Relaxed structures from a DFT study of an adlayer of Cp on Co(0001)

They can include metastable forms and reference structures, such as a clean host or a free molecule. Learned potentials proposed many of the starting structures, and made any amorphous part.

A slab (C20Co100H20, net moment 159.4 μB), relaxed in rev-vdW-DF2 with the first 50 atoms held:
140
Lattice="12.3913 0 0 -6.1956 10.7311 0 0 0 25" pbc="T T F"
Co 0 1.431 6
Co 2.478 1.431 6
Co 4.956 1.431 6
Co 7.435 1.431 6
Co 9.913 1.431 6
Co -1.239 3.577 6
Co 1.239 3.577 6
Co 3.717 3.577 6
Co 6.196 3.577 6
Co 8.674 3.577 6
Co -2.478 5.723 6
Co 0 5.723 6
Co 2.478 5.723 6
Co 4.957 5.723 6
Co 7.435 5.723 6
Co -3.717 7.87 6
Co -1.239 7.87 6
Co 1.239 7.87 6
Co 3.717 7.87 6
Co 6.196 7.87 6
Co -4.957 10.016 6
Co -2.478 10.016 6
Co 0 10.016 6
Co 2.478 10.016 6
Co 4.957 10.016 6
Co 1.239 0.715 8.001
Co 3.717 0.715 8.001
Co 6.196 0.715 8.001
Co 8.674 0.715 8.001
Co 11.152 0.715 8.001
Co 0 2.862 8.001
Co 2.478 2.862 8.001
Co 4.957 2.862 8.001
Co 7.435 2.862 8.001
Co 9.913 2.862 8.001
Co -1.239 5.008 8.001
Co 1.239 5.008 8.001
Co 3.717 5.008 8.001
Co 6.196 5.008 8.001
Co 8.674 5.008 8.001
Co -2.478 7.154 8.001
Co 0 7.154 8.001
Co 2.478 7.154 8.001
Co 4.957 7.154 8.001
Co 7.435 7.154 8.001
Co -3.717 9.3 8.001
Co -1.239 9.3 8.001
Co 1.239 9.3 8.001
Co 3.717 9.3 8.001
Co 6.196 9.3 8.001
Co 4.949 1.423 10.015
Co 7.425 1.438 10.018
Co 9.921 1.414 10.014
Co -1.232 3.565 9.995
Co 1.244 3.577 10.029
Co 3.713 3.587 10.035
Co 6.194 3.6 10.02
Co 8.677 3.59 10.007
Co -2.489 5.723 10.012
Co 0.006 5.725 10.006
Co -3.726 7.86 10.025
Co 1.243 7.866 10.044
Co 3.708 7.859 10.038
Co -4.965 10.022 10.017
Co 2.473 10.007 10.023
Co 0.005 1.406 10.057
Co 2.48 1.416 10.068
Co 2.482 5.719 10.064
Co 4.947 5.71 10.053
Co 7.435 5.724 10.064
Co -1.24 7.884 10.051
Co 6.205 7.876 10.051
Co -2.46 10.024 10.056
Co -0.009 10.031 10.055
Co 4.972 10.013 10.057
Co 8.645 0.726 11.916
Co -0.01 2.835 11.934
Co 4.982 2.862 11.915
Co 7.464 2.896 11.919
Co 9.913 2.854 11.902
Co -1.252 4.978 11.891
Co -2.493 7.128 11.942
Co 4.959 7.153 11.936
Co -3.711 9.305 11.906
Co 1.238 0.716 12.044
Co 3.745 0.72 12.043
Co 6.233 0.775 12.008
Co 2.491 2.874 11.958
Co 1.165 4.988 11.999
Co 6.218 4.997 12.042
Co -0.008 7.107 11.953
Co 7.452 7.147 12.04
Co 2.491 7.16 12.034
Co 1.217 9.297 11.964
Co 3.711 9.308 11.951
Co 6.189 9.312 12.041
Co 11.055 0.754 12.067
Co 3.714 4.985 12.093
Co 8.75 4.96 12.053
Co -1.219 9.244 12.085
C 5.297 1.152 13.927
C 1.18 6.112 13.891
C 6.72 6.28 13.911
C -5.376 10.289 13.916
C 10.898 0.011 13.999
C 4.101 0.318 14.023
C 6.475 0.298 13.953
C 0.653 1.012 13.971
C 11.596 1.275 13.999
C 2.699 4.324 13.986
C 8.218 4.467 14.012
C 1.274 4.663 13.966
C 6.792 4.816 13.985
C 8.996 5.681 14.001
C 2.524 6.686 14.016
C 8.072 6.827 13.967
C -0.196 9.636 13.969
C 5.696 9.658 13.979
C 3.457 5.553 14.066
C -1.641 9.653 14.053
H 0.277 6.648 14.212
H 5.312 2.187 14.281
H 5.874 6.83 14.324
H -4.492 9.8 14.327
H 7.422 0.602 14.405
H -1.22 2.191 14.418
H 3.071 3.376 14.389
H 8.586 3.521 14.416
H 0.499 4.027 14.398
H -2.384 5.748 14.409
H 0.41 8.831 14.392
H 3.701 10.609 14.416
H 1.355 1.654 14.51
H 6.058 4.232 14.548
H -4.1 7.752 14.504
H 5.527 8.735 14.537
H -2.213 8.856 14.532
H 3.227 0.651 14.586
H 4.409 5.609 14.588
H 2.707 7.605 14.583

A slab (C25Co100H25, net moment 160 μB), relaxed in rev-vdW-DF2 with the first 50 atoms held:
150
Lattice="12.3913 0 0 -6.1956 10.7311 0 0 0 25" pbc="T T F"
Co 0 1.431 6
Co 2.478 1.431 6
Co 4.956 1.431 6
Co 7.435 1.431 6
Co 9.913 1.431 6
Co -1.239 3.577 6
Co 1.239 3.577 6
Co 3.717 3.577 6
Co 6.196 3.577 6
Co 8.674 3.577 6
Co -2.478 5.723 6
Co 0 5.723 6
Co 2.478 5.723 6
Co 4.957 5.723 6
Co 7.435 5.723 6
Co -3.717 7.87 6
Co -1.239 7.87 6
Co 1.239 7.87 6
Co 3.717 7.87 6
Co 6.196 7.87 6
Co -4.957 10.016 6
Co -2.478 10.016 6
Co 0 10.016 6
Co 2.478 10.016 6
Co 4.957 10.016 6
Co 1.239 0.715 8.001
Co 3.717 0.715 8.001
Co 6.196 0.715 8.001
Co 8.674 0.715 8.001
Co 11.152 0.715 8.001
Co 0 2.862 8.001
Co 2.478 2.862 8.001
Co 4.957 2.862 8.001
Co 7.435 2.862 8.001
Co 9.913 2.862 8.001
Co -1.239 5.008 8.001
Co 1.239 5.008 8.001
Co 3.717 5.008 8.001
Co 6.196 5.008 8.001
Co 8.674 5.008 8.001
Co -2.478 7.154 8.001
Co 0 7.154 8.001
Co 2.478 7.154 8.001
Co 4.957 7.154 8.001
Co 7.435 7.154 8.001
Co -3.717 9.3 8.001
Co -1.239 9.3 8.001
Co 1.239 9.3 8.001
Co 3.717 9.3 8.001
Co 6.196 9.3 8.001
Co -0.013 1.424 10.031
Co 2.479 1.433 10.037
Co 4.953 1.428 10.012
Co 7.446 1.452 10.035
Co -1.253 3.572 10.036
Co 3.706 3.583 10.013
Co 6.197 3.572 10.034
Co -2.482 5.74 10.034
Co 0.011 5.713 10.04
Co 7.437 5.711 10.019
Co -3.704 7.881 10.014
Co -1.248 7.87 10.034
Co 1.242 7.862 10.008
Co 3.722 7.874 10.036
Co 6.189 7.874 10.024
Co -2.479 9.998 10.046
Co 0 10.019 10
Co 2.495 10.028 10.011
Co 9.928 1.444 10.054
Co 1.252 3.578 10.055
Co 8.673 3.574 10.065
Co 2.481 5.705 10.057
Co 4.95 5.72 10.058
Co -4.958 9.995 10.054
Co 4.962 10.015 10.063
Co 1.232 0.709 11.926
Co 6.203 0.723 11.918
Co 8.665 0.709 11.949
Co 4.916 2.838 11.928
Co -1.258 5.018 11.937
Co 2.469 7.136 11.946
Co -0.005 7.175 11.944
Co 7.461 7.152 11.89
Co 1.255 9.3 11.891
Co 3.717 0.671 11.952
Co 11.175 0.71 12.041
Co 2.481 2.824 12.02
Co 0 2.874 11.951
Co 3.73 4.999 12.024
Co 6.216 4.998 11.965
Co 8.687 5.047 12.003
Co -2.457 7.194 12.028
Co 4.975 7.169 11.973
Co -3.694 9.31 12.046
Co -1.122 9.335 12.014
Co 3.654 9.3 12.011
Co 7.37 2.843 12.068
Co 9.888 2.859 12.063
Co 1.182 5.029 12.067
Co 6.21 9.271 12.059
C 3.38 3.576 13.909
C 9.485 4.277 13.915
C -3.307 8.458 13.948
C -2.933 9.872 13.928
C -1.46 9.929 13.94
C 3.761 10.262 13.937
C 11.286 0.143 14.015
C 9.246 2.842 14.024
C 2.023 3.04 13.972
C 7.157 3.937 13.973
C 1.106 4.191 13.993
C 3.314 5.036 13.995
C 8.2 4.969 13.951
C 1.893 5.402 14.01
C -2.088 7.647 13.983
C 5.342 8.522 13.958
C -0.953 8.573 13.951
C 3.902 8.818 13.959
C 6.057 9.777 14.042
C 7.794 2.644 14.066
H 9.052 0.028 14.299
H 4.238 3.005 14.28
H -1.987 4.732 14.294
H 5.286 0.043 14.362
H 6.158 4.135 14.37
H 8.06 5.936 14.437
H 5.742 7.589 14.37
H -4.232 8.104 14.407
H 3.164 8.152 14.416
H 0.025 8.304 14.36
H -3.525 10.639 14.435
H 7.326 1.778 14.538
H 1.787 2.105 14.486
H 0.12 4.132 14.458
H 1.539 6.324 14.481
H -5.373 9.883 14.538
H 11.481 1.057 14.583
H 9.923 2.197 14.584
H 4.049 5.62 14.554
H -2.032 6.728 14.571
H 1.484 8.921 16.31
C 1.569 7.862 16.561
C 0.514 6.965 16.748
H -0.549 7.187 16.655
C 2.788 7.17 16.863
H 3.785 7.611 16.859
C 1.073 5.706 17.16
C 2.468 5.842 17.224
H 0.503 4.809 17.401
H 3.176 5.071 17.52

A slab (C25Co100H25, net moment 160.4 μB), relaxed in rev-vdW-DF2 with the first 50 atoms held:
150
Lattice="12.3913 0 0 -6.1956 10.7311 0 0 0 25" pbc="T T F"
Co 0 1.431 6
Co 2.478 1.431 6
Co 4.956 1.431 6
Co 7.435 1.431 6
Co 9.913 1.431 6
Co -1.239 3.577 6
Co 1.239 3.577 6
Co 3.717 3.577 6
Co 6.196 3.577 6
Co 8.674 3.577 6
Co -2.478 5.723 6
Co 0 5.723 6
Co 2.478 5.723 6
Co 4.957 5.723 6
Co 7.435 5.723 6
Co -3.717 7.87 6
Co -1.239 7.87 6
Co 1.239 7.87 6
Co 3.717 7.87 6
Co 6.196 7.87 6
Co -4.957 10.016 6
Co -2.478 10.016 6
Co 0 10.016 6
Co 2.478 10.016 6
Co 4.957 10.016 6
Co 1.239 0.715 8.001
Co 3.717 0.715 8.001
Co 6.196 0.715 8.001
Co 8.674 0.715 8.001
Co 11.152 0.715 8.001
Co 0 2.862 8.001
Co 2.478 2.862 8.001
Co 4.957 2.862 8.001
Co 7.435 2.862 8.001
Co 9.913 2.862 8.001
Co -1.239 5.008 8.001
Co 1.239 5.008 8.001
Co 3.717 5.008 8.001
Co 6.196 5.008 8.001
Co 8.674 5.008 8.001
Co -2.478 7.154 8.001
Co 0 7.154 8.001
Co 2.478 7.154 8.001
Co 4.957 7.154 8.001
Co 7.435 7.154 8.001
Co -3.717 9.3 8.001
Co -1.239 9.3 8.001
Co 1.239 9.3 8.001
Co 3.717 9.3 8.001
Co 6.196 9.3 8.001
Co -0.007 1.41 10.024
Co 2.485 1.416 10.039
Co 4.947 1.435 10.036
Co 9.919 1.425 10.024
Co -1.241 3.594 10.018
Co 1.24 3.57 10.001
Co 3.719 3.591 10.026
Co 8.652 3.574 10.045
Co -2.476 5.717 10.042
Co -0.02 5.711 10.031
Co 2.474 5.717 10.041
Co 7.422 5.717 10.037
Co -3.706 7.881 10.028
Co -1.228 7.872 10.038
Co 1.246 7.853 10.01
Co 3.713 7.87 10.022
Co 6.194 7.884 10.033
Co -0.002 10.017 10.01
Co 2.494 10.018 10.012
Co 7.429 1.442 10.058
Co 6.21 3.591 10.058
Co 4.957 5.711 10.056
Co -4.951 9.993 10.051
Co -2.469 10.018 10.072
Co 4.968 10.009 10.057
Co 1.238 0.708 11.944
Co 6.17 0.672 11.949
Co -0.006 2.831 11.908
Co 2.468 2.866 11.923
Co 4.953 2.897 11.938
Co 9.91 2.863 11.907
Co 4.978 7.157 11.93
Co 7.443 7.171 11.924
Co 1.264 9.293 11.891
Co 8.676 0.717 11.952
Co 11.142 0.737 12.028
Co 1.156 4.93 11.968
Co 3.647 5.017 12.041
Co 8.681 5.045 11.967
Co 0.053 7.11 11.955
Co -2.457 7.155 11.953
Co 2.487 7.155 11.995
Co -1.161 9.248 12.023
Co -3.669 9.275 12.046
Co 3.699 9.293 11.989
Co 3.711 0.742 12.062
Co 7.416 2.846 12.072
Co -1.306 4.986 12.082
Co 6.214 5.024 12.071
Co 6.208 9.288 12.096
H 4.914 3.09 13.725
H 8.497 4.848 13.686
C 5.966 3.503 13.776
C 10.165 0.214 13.927
H 10.087 2.776 13.885
C -2.774 4.992 13.874
C 0.702 5.811 13.854
C 2.99 6.378 13.911
C 1.637 6.944 13.864
C 3.138 0.013 13.978
C 4.499 0.502 13.981
C 11.564 0.579 14.019
C 1.47 4.588 13.955
C 2.887 4.922 13.988
C -1.621 8.881 13.998
C 5.222 8.959 14.003
C -3.034 9.277 13.998
C 3.855 9.489 13.976
C -0.805 10.066 13.963
C 6.141 10.065 14.05
H 9.35 0.862 14.27
H 7.017 1.566 14.322
C -2.049 3.782 14.252
H -0.299 5.892 14.275
H 2.328 0.604 14.407
C 6.977 2.65 14.412
H 1.063 3.672 14.385
H 5.348 5.6 14.404
H 3.807 6.906 14.397
H -1.276 7.93 14.4
H 1.382 7.873 14.383
H 5.484 7.981 14.412
H 0.211 10.092 14.366
H 4.778 1.414 14.501
H -0.467 1.505 14.468
C 6.064 4.788 14.476
H -3.781 8.694 14.546
H 3.035 9.011 14.512
H 3.589 4.334 14.583
H -5.292 9.993 14.552
C -2.551 5.92 14.968
H -3.044 6.881 15.069
C 7.586 3.378 15.444
C -1.396 4.004 15.465
C 7.034 4.674 15.479
C -1.716 5.323 15.902
H -0.792 3.284 16.016
H 8.356 3.004 16.116
H 7.309 5.458 16.183
H -1.365 5.78 16.828

A slab (C25Co100H25, net moment 159.9 μB), relaxed in rev-vdW-DF2 with the first 50 atoms held:
150
Lattice="12.3913 0 0 -6.1956 10.7311 0 0 0 25" pbc="T T F"
Co 0 1.431 6
Co 2.478 1.431 6
Co 4.956 1.431 6
Co 7.435 1.431 6
Co 9.913 1.431 6
Co -1.239 3.577 6
Co 1.239 3.577 6
Co 3.717 3.577 6
Co 6.196 3.577 6
Co 8.674 3.577 6
Co -2.478 5.723 6
Co 0 5.723 6
Co 2.478 5.723 6
Co 4.957 5.723 6
Co 7.435 5.723 6
Co -3.717 7.87 6
Co -1.239 7.87 6
Co 1.239 7.87 6
Co 3.717 7.87 6
Co 6.196 7.87 6
Co -4.957 10.016 6
Co -2.478 10.016 6
Co 0 10.016 6
Co 2.478 10.016 6
Co 4.957 10.016 6
Co 1.239 0.715 8.001
Co 3.717 0.715 8.001
Co 6.196 0.715 8.001
Co 8.674 0.715 8.001
Co 11.152 0.715 8.001
Co 0 2.862 8.001
Co 2.478 2.862 8.001
Co 4.957 2.862 8.001
Co 7.435 2.862 8.001
Co 9.913 2.862 8.001
Co -1.239 5.008 8.001
Co 1.239 5.008 8.001
Co 3.717 5.008 8.001
Co 6.196 5.008 8.001
Co 8.674 5.008 8.001
Co -2.478 7.154 8.001
Co 0 7.154 8.001
Co 2.478 7.154 8.001
Co 4.957 7.154 8.001
Co 7.435 7.154 8.001
Co -3.717 9.3 8.001
Co -1.239 9.3 8.001
Co 1.239 9.3 8.001
Co 3.717 9.3 8.001
Co 6.196 9.3 8.001
Co 0.013 1.426 10.044
Co 2.466 1.436 10.005
Co 4.965 1.429 10.028
Co 9.897 1.426 10.035
Co -1.233 3.562 10.019
Co 6.198 3.568 10.02
Co 8.671 3.585 10.019
Co -2.472 5.736 10.009
Co 0.011 5.714 10.003
Co 2.485 5.725 10.04
Co 4.951 5.73 10.032
Co 7.436 5.745 10.017
Co -1.242 7.873 10.011
Co 1.251 7.878 10.016
Co -4.95 10.02 10.048
Co -2.486 10.006 10.024
Co 4.942 10.005 10.041
Co 7.431 1.431 10.069
Co 1.248 3.557 10.054
Co 3.715 3.571 10.057
Co -3.716 7.87 10.059
Co 3.72 7.867 10.064
Co 6.188 7.856 10.051
Co 0.002 10.033 10.054
Co 2.486 10.025 10.051
Co 3.696 0.71 11.899
Co 11.149 0.726 11.945
Co 9.882 2.884 11.941
Co -1.238 5 11.913
Co 6.219 5.008 11.906
Co 8.695 5.059 11.922
Co -0.001 7.134 11.899
Co 6.195 9.3 11.937
Co 1.233 0.723 12.029
Co 8.662 0.716 12.043
Co -0.078 2.887 12.032
Co 2.499 2.856 12.032
Co 4.99 2.85 11.968
Co 7.469 2.933 12.007
Co 1.226 4.974 11.951
Co 3.739 5.008 11.976
Co -2.393 7.118 12.027
Co 2.409 7.139 12.005
Co 7.463 7.148 12.043
Co -3.706 9.288 12.034
Co -1.255 9.284 11.95
Co 1.225 9.288 11.955
Co 6.16 0.704 12.08
Co 4.968 7.121 12.069
Co 3.737 9.291 12.05
C 2.139 1.704 13.908
C 8.262 2.417 13.943
C 2.531 8.287 13.917
C -4.428 8.37 13.911
C 8.156 0.959 14.024
C 0.825 1.062 13.976
C 5.972 1.874 13.967
C -0.174 2.138 13.971
C 6.928 2.988 13.96
C 1.959 3.153 13.96
C 0.51 3.411 13.957
C 3.885 6.379 13.961
C -2.852 6.617 13.991
C 2.496 6.836 13.978
C 8.101 6.91 13.973
C -2.128 7.864 13.974
C 3.92 8.738 14.024
C -3.095 8.972 13.961
C 6.722 0.637 14.056
C 4.751 7.531 14.062
H 3.028 1.22 14.318
H 9.139 2.963 14.309
H 4.188 5.391 14.326
H 1.686 8.897 14.253
H 7.1 8.883 14.336
H -1.164 2.015 14.416
H 4.97 1.983 14.391
H 6.694 3.967 14.385
H 0.073 4.299 14.426
H -2.432 5.699 14.407
H 1.679 6.262 14.426
H -1.118 7.962 14.38
H 0.666 0.144 14.546
H 2.643 3.794 14.522
H 7.396 6.282 14.527
H -2.903 9.898 14.506
H 8.883 0.378 14.597
H 5.701 7.492 14.59
H 4.202 9.638 14.577
H 0.131 10.48 14.554
H -0.789 6.486 16.319
H 9.729 4.546 16.405
C -0.613 5.43 16.526
C -1.592 4.418 16.564
C 0.647 4.85 16.901
C -0.952 3.222 16.965
H 1.59 5.389 16.995
H 10.953 2.26 17.131
C 0.437 3.497 17.165
H 1.187 2.776 17.485

A slab (C25Co100H25, net moment 159.9 μB), relaxed in rev-vdW-DF2 with the first 50 atoms held:
150
Lattice="12.3913 0 0 -6.1956 10.7311 0 0 0 25" pbc="T T F"
Co 0 1.431 6
Co 2.478 1.431 6
Co 4.956 1.431 6
Co 7.435 1.431 6
Co 9.913 1.431 6
Co -1.239 3.577 6
Co 1.239 3.577 6
Co 3.717 3.577 6
Co 6.196 3.577 6
Co 8.674 3.577 6
Co -2.478 5.723 6
Co 0 5.723 6
Co 2.478 5.723 6
Co 4.957 5.723 6
Co 7.435 5.723 6
Co -3.717 7.87 6
Co -1.239 7.87 6
Co 1.239 7.87 6
Co 3.717 7.87 6
Co 6.196 7.87 6
Co -4.957 10.016 6
Co -2.478 10.016 6
Co 0 10.016 6
Co 2.478 10.016 6
Co 4.957 10.016 6
Co 1.239 0.715 8.001
Co 3.717 0.715 8.001
Co 6.196 0.715 8.001
Co 8.674 0.715 8.001
Co 11.152 0.715 8.001
Co 0 2.862 8.001
Co 2.478 2.862 8.001
Co 4.957 2.862 8.001
Co 7.435 2.862 8.001
Co 9.913 2.862 8.001
Co -1.239 5.008 8.001
Co 1.239 5.008 8.001
Co 3.717 5.008 8.001
Co 6.196 5.008 8.001
Co 8.674 5.008 8.001
Co -2.478 7.154 8.001
Co 0 7.154 8.001
Co 2.478 7.154 8.001
Co 4.957 7.154 8.001
Co 7.435 7.154 8.001
Co -3.717 9.3 8.001
Co -1.239 9.3 8.001
Co 1.239 9.3 8.001
Co 3.717 9.3 8.001
Co 6.196 9.3 8.001
Co 0.005 1.431 10.001
Co 2.487 1.42 10.024
Co 4.951 1.405 10.034
Co 9.899 1.432 10.036
Co -1.249 3.586 10.008
Co 1.248 3.584 10.001
Co 3.722 3.588 10.026
Co 6.204 3.574 10.023
Co 8.674 3.579 10.039
Co -0.001 5.723 10.023
Co 7.442 5.718 10.024
Co -1.247 7.855 10.03
Co 3.719 7.862 10.025
Co 6.191 7.871 10.046
Co -4.944 10.024 10.048
Co -2.497 10.015 10.032
Co 0.011 10.011 10.019
Co 4.961 10.017 10.019
Co 7.427 1.41 10.055
Co -2.481 5.727 10.055
Co 2.5 5.739 10.063
Co 4.952 5.738 10.059
Co -3.699 7.877 10.056
Co 1.257 7.874 10.071
Co 2.466 10.02 10.059
Co 11.166 0.734 11.92
Co 2.464 2.845 11.932
Co 4.959 2.826 11.914
Co 0.005 2.884 11.891
Co 1.263 5.013 11.934
Co 7.445 7.14 11.928
Co -0.009 7.153 11.944
Co -1.251 9.301 11.905
Co 3.73 9.306 11.932
Co 3.679 0.713 12.025
Co 6.155 0.711 12.02
Co 1.174 0.793 11.999
Co 7.44 2.827 11.958
Co 9.953 2.887 11.968
Co -1.192 4.977 11.997
Co 6.178 4.988 11.956
Co 8.647 4.993 11.999
Co 4.98 7.168 12.034
Co 6.23 9.312 11.965
Co 8.744 0.751 12.064
Co 3.733 4.91 12.07
Co -2.464 7.143 12.082
Co 2.496 7.149 12.056
Co -3.738 9.297 12.063
Co 1.228 9.315 12.053
C 0.781 0.261 13.924
C 6.629 1.204 13.941
C 1.825 1.265 13.934
C -2.136 4.389 13.877
C 3.847 7.413 13.935
C -4.764 9.669 13.934
C 0.195 10.498 13.938
C 8.716 0.102 14.03
C 3.128 0.602 14.002
C 8.09 1.402 13.966
C 8.963 5.076 13.981
C 3.14 5.164 14.026
C 4.585 5.172 13.984
C -1.079 5.379 13.974
C -3.143 6.51 14.02
C 2.664 6.553 14.004
C 5.041 6.571 13.97
C -1.709 6.704 14.023
C 1.477 9.804 14.022
C -3.328 9.89 14.005
H -0.212 0.444 14.341
H 1.65 2.277 14.306
H 10.416 3.375 14.274
H 3.855 8.426 14.341
H -0.716 10.05 14.335
H 5.947 1.914 14.416
H 8.553 2.282 14.419
H 5.194 4.365 14.4
H -0.118 5.157 14.441
H 7.148 8.807 14.406
H 2.557 4.358 14.476
H 8.13 4.643 14.541
H 1.759 6.843 14.545
H 5.952 6.876 14.492
H -3.843 7.22 14.462
H -1.218 7.559 14.495
H -2.655 9.185 14.493
H 3.505 10.682 14.476
H 3.946 1.037 14.585
H 1.578 8.879 14.592
H 10.959 1.015 16.199
C 10.953 2.08 16.427
H 0.716 2.624 16.374
C -0.323 2.915 16.523
C 9.794 2.843 16.814
H 8.778 2.455 16.89
C -0.778 4.198 16.968
C -2.179 4.142 17.138
H -0.143 5.06 17.174
H -2.815 4.957 17.479
